Relaxed structures: In0.6875Ga0.3125As/GaAs0.625Sb0.375 on In0.625Al0.375As(001)

Each layer is strained to the substrate's lattice, and an alloy is one quasirandom cell.

Bulk GaAs0.625Sb0.375, strained in its (001) plane (GaAs0.625Sb0.375), relaxed in r2SCAN+rVV10:
{"group": "Pm", "cell": {"a": 8.383, "b": 8.383, "c": 11.455, "beta": 90.0}, "sites": [["As", "1a", 0.2449, 0, 0.9428], ["As", "1a", 0.2479, 0, 0.4328], ["As", "1a", 0.7539, 0, 0.4328], ["As", "1b", 0.245, 0.5, 0.4323], ["As", "2c", 0.0032, 0.2462, 0.1926], ["As", "2c", 0.0052, 0.2464, 0.6825], ["As", "2c", 0.4965, 0.2463, 0.1918], ["Ga", "1a", 0.0022, 0, 0.5576], ["Ga", "1a", 0.0108, 0, 0.0715], ["Ga", "1a", 0.4873, 0, 0.0673], ["Ga", "1a", 0.5006, 0, 0.5451], ["Ga", "1b", 0.0009, 0.5, 0.0804], ["Ga", "1b", 0.0118, 0.5, 0.5655], ["Ga", "1b", 0.4843, 0.5, 0.5539], ["Ga", "1b", 0.4993, 0.5, 0.0755], ["Ga", "2c", 0.2386, 0.2367, 0.815], ["Ga", "2c", 0.2481, 0.2489, 0.3142], ["Ga", "2c", 0.7514, 0.2377, 0.3068], ["Ga", "2c", 0.7632, 0.2498, 0.8052], ["Sb", "1a", 0.7531, 0, 0.9412], ["Sb", "1b", 0.246, 0.5, 0.9417], ["Sb", "1b", 0.7513, 0.5, 0.4339], ["Sb", "1b", 0.7545, 0.5, 0.9418], ["Sb", "2c", 0.4967, 0.2461, 0.6838]]}

A superlattice of the two layers (41 As, 30 Ga, 18 In and 7 Sb atoms), relaxed in r2SCAN:
96
Lattice="8.3835 0 0 0 8.3835 0 0 0 35.1152" pbc="T T T"
In 0.006 4.182 0.63
In 0.006 0.014 0.669
Ga 4.19 0.086 0.69
In 4.188 4.1 0.704
As 6.185 0.038 2.143
As 2.203 0.028 2.159
As 2.077 4.178 2.22
As 6.308 4.165 2.201
In 2.144 6.297 3.738
In 6.246 6.296 3.693
In 2.119 2.098 3.788
In 6.267 2.098 3.785
As 8.365 6.305 5.219
As 0 2.086 5.314
As 4.22 6.194 5.345
As 4.194 2.204 5.399
Ga 4.215 4.222 6.833
In 8.362 4.229 6.825
In 4.214 8.369 6.814
In 8.356 8.352 6.828
As 6.181 4.198 8.35
As 2.203 4.295 8.263
As 2.099 8.286 8.327
As 6.279 0.001 8.414
In 2.13 2.106 9.734
Ga 6.244 2.098 9.744
Ga 2.138 6.287 9.728
Ga 6.252 6.289 9.738
As 0.004 6.264 11.027
As 8.281 2.119 11.114
As 4.285 2.008 11.239
As 4.194 6.37 11.15
Ga 4.217 8.356 12.644
In 8.366 8.359 12.616
In 4.212 4.215 12.668
In 8.36 4.216 12.66
As 2.193 8.374 14.072
As 6.197 8.351 14.119
As 2.094 4.196 14.187
As 6.287 4.216 14.236
In 2.128 2.066 15.691
In 6.256 2.064 15.706
In 2.112 6.313 15.716
In 6.272 6.313 15.771
As 0.004 2.077 17.236
As 4.188 2.09 17.32
As 0.014 6.301 17.301
As 4.177 6.289 17.337
Ga 0.005 0.024 18.613
Ga 0.005 4.161 18.607
Ga 4.186 0 18.662
Ga 4.186 4.187 18.671
As 2.076 0.013 19.986
As 6.307 0.011 19.975
As 2.072 4.174 20.013
As 6.311 4.176 20.003
Ga 2.01 6.304 21.323
Ga 6.372 6.304 21.318
Ga 2.085 2.073 21.38
Ga 6.297 2.073 21.372
As 4.193 2.048 22.739
As 8.381 2.07 22.742
As 8.382 6.324 22.745
Sb 4.193 6.303 22.792
Ga 8.382 4.193 24.027
Ga 4.192 4.052 24.14
Ga 8.382 0.016 24.181
Ga 4.193 0.105 24.285
As 2.061 0.045 25.618
As 6.322 0.045 25.62
Sb 2.059 4.16 25.623
Sb 6.323 4.16 25.625
Ga 2.092 6.395 27.019
Ga 6.292 6.395 27.019
Ga 1.981 2.002 27.135
Ga 6.403 2.002 27.136
As 0 2.055 28.605
Sb 4.192 2.057 28.582
Sb 0 6.309 28.586
Sb 4.192 6.324 28.582
Ga 0 4.082 30.043
Ga 0 0.091 30.076
Ga 4.193 4.183 30.11
Ga 4.193 0.004 30.177
As 2.063 0.024 31.464
As 6.321 0.025 31.467
As 2.082 4.157 31.454
As 6.303 4.156 31.457
Ga 2.001 6.292 32.772
Ga 6.383 6.292 32.775
Ga 2.106 2.078 32.866
Ga 6.279 2.079 32.872
As 0.004 2.09 34.185
As 0.002 6.293 34.193
Sb 4.191 6.363 34.234
As 4.189 2.007 34.255
